Relaxed structures: Ca(111) on Ti-ended Ti3AlC2(0001) (312 MAX structure)

The metal film is strained to fit the substrate, and the learned potential PET-MAD placed it. DFT then relaxed the substrate's upper half and the film's two nearest planes, with the rest of the film rigid.

The strained film alone (28 Ca atoms), relaxed in r2SCAN+rVV10:
28
Lattice="0 10.6137 0 -9.1918 5.3069 0 0 0 39.9686" pbc="T T F"
Ca -0.89 4.161 24.982
Ca -4.832 4.915 24.983
Ca -8.77 5.675 24.983
Ca -2.202 7.947 24.983
Ca -6.142 8.707 24.979
Ca -3.514 11.738 24.982
Ca -7.455 12.499 24.982
Ca -3.079 3.4 28.055
Ca -7.019 4.161 28.056
Ca -0.45 6.434 28.056
Ca -4.392 7.19 28.054
Ca -8.333 7.95 28.054
Ca -1.766 10.221 28.056
Ca -5.704 10.982 28.054
Ca -1.328 1.888 31.214
Ca -2.641 5.678 31.214
Ca -6.58 6.436 31.214
Ca -0.015 8.711 31.214
Ca -3.954 9.469 31.214
Ca -7.893 10.227 31.214
Ca -5.267 13.26 31.214
Ca -0.89 4.162 34.417
Ca -4.829 4.92 34.417
Ca -8.769 5.678 34.417
Ca -2.203 7.953 34.417
Ca -6.142 8.711 34.417
Ca -3.516 11.743 34.417
Ca -7.456 12.501 34.417

The substrate's slab alone (24 Al, 48 C and 72 Ti atoms), relaxed in r2SCAN+rVV10:
144
Lattice="0 10.6137 0 -9.1918 5.3069 0 0 0 39.9686" pbc="T T F"
Al 0 0 5.5
Al -4.596 2.653 5.5
Al -1.532 2.653 5.5
Al -6.128 5.307 5.5
Al -3.064 5.307 5.5
Al 0 5.307 5.5
Al -7.66 7.96 5.5
Al -4.596 7.96 5.5
Al -1.532 7.96 5.5
Al -6.128 10.614 5.5
Al -3.064 10.614 5.5
Al -7.66 13.267 5.5
Ti -1.532 0.884 7.735
Ti -6.128 3.538 7.735
Ti -3.064 3.538 7.735
Ti 0 3.538 7.735
Ti -7.66 6.191 7.735
Ti -4.596 6.191 7.735
Ti -1.532 6.191 7.735
Ti -6.128 8.845 7.735
Ti -3.064 8.845 7.735
Ti 0 8.845 7.735
Ti -7.66 11.498 7.735
Ti -4.596 11.498 7.735
C -3.064 1.769 8.824
C 0 1.769 8.824
C -7.66 4.423 8.824
C -4.596 4.423 8.824
C -1.532 4.423 8.824
C -6.128 7.076 8.824
C -3.064 7.076 8.824
C 0 7.076 8.824
C -7.66 9.729 8.824
C -4.596 9.729 8.824
C -1.532 9.729 8.824
C -6.128 12.383 8.824
Ti 0 0 10.103
Ti -4.596 2.653 10.103
Ti -1.532 2.653 10.103
Ti -6.128 5.307 10.103
Ti -3.064 5.307 10.103
Ti 0 5.307 10.103
Ti -7.66 7.96 10.103
Ti -4.596 7.96 10.103
Ti -1.532 7.96 10.103
Ti -6.128 10.614 10.103
Ti -3.064 10.614 10.103
Ti -7.66 13.267 10.103
C -1.532 0.884 11.401
C -6.128 3.538 11.401
C -3.064 3.538 11.401
C 0 3.538 11.401
C -7.66 6.191 11.401
C -4.596 6.191 11.401
C -1.532 6.191 11.401
C -6.128 8.845 11.401
C -3.064 8.845 11.401
C 0 8.845 11.401
C -7.66 11.498 11.401
C -4.596 11.498 11.401
Ti -3.064 1.769 12.473
Ti 0 1.769 12.473
Ti -7.66 4.423 12.473
Ti -4.596 4.423 12.473
Ti -1.532 4.423 12.473
Ti -6.128 7.076 12.473
Ti -3.064 7.076 12.473
Ti 0 7.076 12.473
Ti -7.66 9.729 12.473
Ti -4.596 9.729 12.473
Ti -1.532 9.729 12.473
Ti -6.128 12.383 12.473
Al 0 0 14.757
Al -4.596 2.653 14.757
Al -1.532 2.653 14.757
Al -6.128 5.307 14.757
Al -3.064 5.307 14.757
Al 0 5.307 14.757
Al -7.66 7.96 14.757
Al -4.596 7.96 14.757
Al -1.532 7.96 14.757
Al -6.128 10.614 14.757
Al -3.064 10.614 14.757
Al -7.66 13.267 14.757
Ti -3.064 1.769 17.043
Ti 0 1.769 17.043
Ti -7.66 4.423 17.043
Ti -4.596 4.423 17.043
Ti -1.532 4.423 17.043
Ti -6.128 7.076 17.043
Ti -3.064 7.076 17.043
Ti 0 7.076 17.043
Ti -7.66 9.73 17.043
Ti -4.596 9.73 17.043
Ti -1.532 9.73 17.043
Ti -6.128 12.383 17.043
C -1.532 0.885 18.118
C -6.128 3.538 18.118
C -3.064 3.538 18.118
C 0 3.538 18.118
C -7.66 6.192 18.118
C -4.596 6.192 18.118
C -1.532 6.192 18.118
C -6.128 8.845 18.118
C -3.064 8.845 18.118
C 0 8.845 18.118
C -7.66 11.499 18.118
C -4.596 11.499 18.118
Ti 0 0 19.396
Ti -4.596 2.654 19.396
Ti -1.532 2.654 19.396
Ti -6.128 5.307 19.396
Ti -3.064 5.307 19.396
Ti 0 5.307 19.396
Ti -7.66 7.961 19.396
Ti -4.596 7.961 19.396
Ti -1.532 7.961 19.396
Ti -6.128 10.614 19.396
Ti -3.064 10.614 19.396
Ti -7.66 13.267 19.396
C -3.064 1.769 20.725
C 0 1.769 20.725
C -7.659 4.423 20.725
C -4.596 4.423 20.725
C -1.532 4.423 20.725
C -6.128 7.076 20.725
C -3.064 7.076 20.725
C 0 7.076 20.725
C -7.659 9.729 20.725
C -4.596 9.729 20.725
C -1.532 9.729 20.725
C -6.128 12.383 20.725
Ti -1.532 0.884 21.748
Ti -6.128 3.538 21.748
Ti -3.064 3.538 21.748
Ti 0 3.538 21.748
Ti -7.66 6.191 21.748
Ti -4.596 6.191 21.748
Ti -1.532 6.191 21.748
Ti -6.128 8.845 21.748
Ti -3.064 8.845 21.748
Ti 0 8.845 21.748
Ti -7.66 11.498 21.748
Ti -4.596 11.498 21.748

The strained film alone (28 Ca atoms), relaxed in r2SCAN+rVV10:
28
Lattice="0 10.6137 0 -9.1918 5.3069 0 0 0 39.9686" pbc="T T F"
Ca -0.903 4.12 24.132
Ca -4.843 4.878 24.132
Ca -8.782 5.636 24.132
Ca -2.217 7.911 24.132
Ca -6.156 8.669 24.132
Ca -3.53 11.701 24.132
Ca -7.469 12.459 24.132
Ca -3.09 3.37 27.25
Ca -7.03 4.128 27.25
Ca -0.464 6.403 27.25
Ca -4.404 7.161 27.25
Ca -8.343 7.919 27.25
Ca -1.777 10.194 27.25
Ca -5.717 10.952 27.25
Ca -1.338 1.851 30.448
Ca -2.651 5.641 30.448
Ca -6.591 6.399 30.448
Ca -0.025 8.674 30.448
Ca -3.965 9.432 30.448
Ca -7.904 10.19 30.448
Ca -5.278 13.223 30.448
Ca -0.901 4.125 33.651
Ca -4.84 4.883 33.651
Ca -8.779 5.641 33.651
Ca -2.214 7.916 33.651
Ca -6.153 8.674 33.651
Ca -3.527 11.706 33.651
Ca -7.466 12.464 33.651
